Relaxed structures: Pnma InSbS3(001) on Fm-3m SrO(100)

3 cells of InSbS3(001) on 8 of SrO(100), with [1-10] along [010]; the film is strained by +3.9% and −4.5% in the plane and +1.0% along its normal. The learned potential PET-MAD placed the film on the substrate, for up to three pairs of terminations. DFT then relaxed up to 6 Å on each side of the interface, with the rest of the substrate held and the rest of the film rigid, and the same atoms of each slab alone.

The interface (18 In, 56 O, 54 S, 18 Sb and 56 Sr atoms), relaxed in r2SCAN+rVV10:
202
Lattice="-7.2816 7.2816 0 -3.6408 -10.9224 0 0 0 50.4" pbc="T T F"
Sr -3.641 -7.282 6.673
O -5.462 -5.466 6.744
O -1.822 -5.466 6.744
Sr -7.282 -3.641 6.673
Sr -3.641 -3.641 6.673
O -9.103 -1.825 6.744
O -5.462 -1.825 6.744
O -1.821 -1.825 6.744
Sr -7.282 0 6.673
Sr -3.641 0 6.673
Sr 0 0 6.673
O -5.462 1.816 6.744
O -1.821 1.816 6.744
Sr -7.282 3.641 6.673
Sr -3.641 3.641 6.673
O -5.462 5.457 6.744
Sr -5.461 -9.1 9.223
O -3.642 -7.28 9.225
Sr -9.102 -5.46 9.223
Sr -5.461 -5.46 9.223
Sr -1.82 -5.46 9.223
O -7.283 -3.64 9.225
O -3.642 -3.64 9.225
Sr -9.102 -1.819 9.223
Sr -5.461 -1.819 9.223
Sr -1.82 -1.819 9.223
O -7.283 0.001 9.225
O -3.642 0.001 9.225
O -0.001 0.001 9.225
Sr -5.461 1.822 9.223
O -7.283 3.642 9.225
O -3.642 3.642 9.225
Sr -3.641 -7.282 11.805
O -5.461 -5.461 11.805
O -1.82 -5.461 11.805
Sr -7.282 -3.641 11.805
Sr -3.641 -3.641 11.805
O -9.102 -1.82 11.805
O -5.461 -1.82 11.805
O -1.82 -1.82 11.805
Sr -7.282 0 11.805
Sr -3.641 0 11.805
Sr 0 0 11.805
O -5.461 1.82 11.805
O -1.82 1.82 11.805
Sr -7.282 3.641 11.805
Sr -3.641 3.641 11.805
O -5.461 5.461 11.805
O -3.641 -7.282 14.379
Sr -5.461 -5.461 14.379
Sr -1.82 -5.461 14.379
O -7.282 -3.641 14.379
O -3.641 -3.641 14.379
Sr -9.102 -1.82 14.379
Sr -5.461 -1.82 14.379
Sr -1.82 -1.82 14.379
O -7.282 0 14.379
O -3.641 0 14.379
O 0 0 14.379
Sr -5.461 1.82 14.379
Sr -1.82 1.82 14.379
O -7.282 3.641 14.379
O -3.641 3.641 14.379
Sr -5.461 5.461 14.379
Sr -3.641 -7.282 16.953
O -5.461 -5.461 16.953
O -1.82 -5.461 16.953
Sr -7.282 -3.641 16.953
Sr -3.641 -3.641 16.953
O -9.102 -1.82 16.953
O -5.461 -1.82 16.953
O -1.82 -1.82 16.953
Sr -7.282 0 16.953
Sr -3.641 0 16.953
Sr 0 0 16.953
O -5.461 1.82 16.953
O -1.82 1.82 16.953
Sr -7.282 3.641 16.953
Sr -3.641 3.641 16.953
O -5.461 5.461 16.953
O -3.646 -7.295 19.511
Sr -9.104 -5.448 19.523
Sr -5.46 -5.433 19.508
Sr -1.82 -5.444 19.511
Sr -9.089 -1.836 19.534
Sr -5.456 -1.834 19.543
Sr -1.817 -1.83 19.54
Sr -5.462 1.816 19.525
Sr -1.815 1.804 19.523
O -3.634 3.626 19.515
O -3.641 -10.912 19.575
O -7.285 -3.632 19.561
O -3.64 -3.634 19.553
O -7.281 -0.002 19.554
O -3.632 0.005 19.57
O -7.269 3.635 19.557
Sr -3.636 -7.274 21.982
Sr -7.272 -7.248 21.995
O -9.099 -5.462 21.988
O -1.842 -5.46 21.959
O -5.474 -5.446 21.965
O -5.465 -1.813 22.026
O -1.81 -1.826 22.008
O -5.439 1.779 22.042
O -5.445 -9.108 22.104
O -9.102 -1.806 22.064
Sr -7.28 0.005 22.056
Sr -3.631 -0.028 22.091
Sr -7.278 3.656 22.107
Sr -7.266 7.253 22.139
Sr -7.269 -3.65 22.166
Sr -3.637 -3.649 22.153
S -7.578 1.921 24.795
S -3.918 -6.559 24.872
S -3.929 3.198 24.909
Sb -5.314 1.173 25.638
Sb -5.277 -8.586 25.658
Sb -8.936 -0.136 25.767
S -7.071 -4.268 25.904
S -3.423 -3.109 25.892
S -7.083 5.43 25.891
In -4.796 -5.039 26.8
In -8.404 3.442 26.764
In -4.801 4.707 26.796
S -10.088 -2.133 27.378
S -6.446 -0.917 27.372
S -2.803 0.277 27.382
S -5.639 -7.328 27.782
S -9.291 1.183 27.81
S -5.678 2.394 27.764
In -7.511 -3.179 28.197
In -3.866 -1.98 28.18
In -0.261 -0.774 28.188
S -8.854 -5.131 29.069
S -5.201 -3.923 29.074
S -1.561 -2.741 29.058
Sb -3.221 1.47 29.546
Sb -3.227 -8.228 29.561
Sb -6.856 0.265 29.552
S -8.176 -1.805 30.319
S -4.535 -0.592 30.319
S -0.894 0.622 30.319
S -6.353 -6.059 31.492
S -2.712 -4.845 31.492
S -6.353 3.65 31.492
Sb -8.673 -5.228 32.287
Sb -5.032 -4.015 32.287
Sb -1.391 -2.801 32.287
S -3.375 -8.157 32.71
S -7.016 0.338 32.71
S -3.375 1.552 32.71
In -5.69 -7.427 33.625
In -9.33 1.068 33.625
In -5.69 2.282 33.625
S -7.526 -3.092 34.066
S -3.885 -1.879 34.066
S -0.244 -0.665 34.066
S -4.644 -5.185 34.478
S -8.284 3.31 34.478
S -4.644 4.524 34.478
In -10.126 -2.064 34.917
In -6.485 -0.851 34.917
In -2.844 0.363 34.917
S -5.157 -8.614 35.833
S -8.798 -0.119 35.833
S -5.157 1.095 35.833
Sb -7.137 -4.264 36.255
Sb -3.496 -3.05 36.255
Sb -7.137 5.445 36.255
S -9.454 -3.434 37.05
S -5.813 -2.22 37.05
S -2.172 -1.006 37.05
S -3.991 -6.464 38.229
S -7.632 2.031 38.229
S -3.991 3.245 38.229
Sb -5.296 -8.533 38.984
Sb -8.937 -0.038 38.984
Sb -5.296 1.175 38.984
S -7.011 -4.327 39.46
S -3.37 -3.114 39.46
S -7.011 5.381 39.46
In -4.714 -5.054 40.325
In -8.354 3.442 40.325
In -4.714 4.655 40.325
S -10.139 -2.198 40.752
S -6.499 -0.985 40.752
S -2.858 0.229 40.752
S -5.677 -7.357 41.152
S -9.318 1.138 41.152
S -5.677 2.352 41.152
In -7.431 -3.244 41.798
In -3.79 -2.03 41.798
In -7.431 6.465 41.798
S -8.775 -5.212 42.619
S -5.134 -3.999 42.619
S -1.493 -2.785 42.619
Sb -3.292 -8.204 42.801
Sb -6.932 0.291 42.801
Sb -3.292 1.504 42.801
S -8.253 -1.7 43.74
S -4.613 -0.487 43.74
S -0.972 0.727 43.74

The strained slab of Pnma InSbS3(001) alone (18 In, 54 S and 18 Sb atoms), relaxed in r2SCAN+rVV10:
90
Lattice="-7.2816 7.2816 0 -3.6408 -10.9224 0 0 0 32" pbc="T T F"
S -3.914 -6.585 6.495
S -7.554 1.911 6.493
S -3.914 3.125 6.493
Sb -5.26 -8.57 7.439
Sb -8.899 -0.074 7.439
Sb -5.259 1.141 7.44
S -7.033 -4.29 7.64
S -3.391 -3.077 7.64
S -7.033 5.418 7.64
In -4.729 -5.047 8.463
In -8.369 3.448 8.463
In -4.728 4.662 8.463
S -10.104 -2.152 9.117
S -6.463 -0.939 9.117
S -2.822 0.274 9.117
S -5.676 -7.299 9.482
S -2.035 -6.086 9.482
S -5.676 2.41 9.483
In -7.46 -3.234 9.931
In -3.818 -2.021 9.931
In -7.46 6.474 9.931
S -8.797 -5.181 10.799
S -5.156 -3.968 10.799
S -1.515 -2.754 10.799
Sb -3.209 -8.263 11.289
Sb -6.85 0.232 11.288
Sb -3.209 1.445 11.288
S -8.171 -1.83 12.044
S -4.53 -0.616 12.044
S -0.889 0.597 12.044
S -6.348 -6.084 13.218
S -2.707 -4.87 13.218
S -6.348 3.625 13.218
Sb -8.668 -5.253 14.013
Sb -5.027 -4.04 14.013
Sb -1.387 -2.826 14.013
S -3.37 -8.182 14.436
S -7.011 0.313 14.436
S -3.37 1.527 14.436
In -5.685 -7.452 15.351
In -9.326 1.043 15.351
In -5.685 2.257 15.351
S -7.521 -3.117 15.792
S -3.88 -1.904 15.792
S -0.239 -0.69 15.792
S -4.639 -5.21 16.204
S -8.28 3.285 16.204
S -4.639 4.499 16.204
In -10.121 -2.089 16.643
In -6.48 -0.876 16.643
In -2.839 0.338 16.643
S -5.152 -8.639 17.558
S -8.793 -0.144 17.558
S -5.152 1.07 17.558
Sb -7.132 -4.289 17.981
Sb -3.491 -3.075 17.981
Sb -7.132 5.42 17.981
S -9.449 -3.459 18.776
S -5.808 -2.245 18.776
S -2.168 -1.031 18.776
S -3.986 -6.489 19.955
S -7.627 2.006 19.955
S -3.986 3.22 19.955
Sb -5.291 -8.558 20.71
Sb -8.932 -0.063 20.71
Sb -5.291 1.151 20.71
S -7.006 -4.352 21.186
S -3.365 -3.139 21.186
S -7.006 5.356 21.186
In -4.709 -5.078 22.051
In -8.35 3.417 22.051
In -4.709 4.63 22.051
S -10.135 -2.223 22.477
S -6.494 -1.01 22.477
S -2.853 0.204 22.477
S -5.672 -7.382 22.878
S -9.313 1.113 22.878
S -5.672 2.327 22.878
In -7.426 -3.269 23.523
In -3.785 -2.055 23.523
In -7.426 6.44 23.523
S -8.77 -5.237 24.345
S -5.129 -4.023 24.345
S -1.489 -2.81 24.345
Sb -3.287 -8.229 24.527
Sb -6.928 0.266 24.527
Sb -3.287 1.48 24.527
S -8.249 -1.725 25.465
S -4.608 -0.512 25.465
S -0.967 0.702 25.465
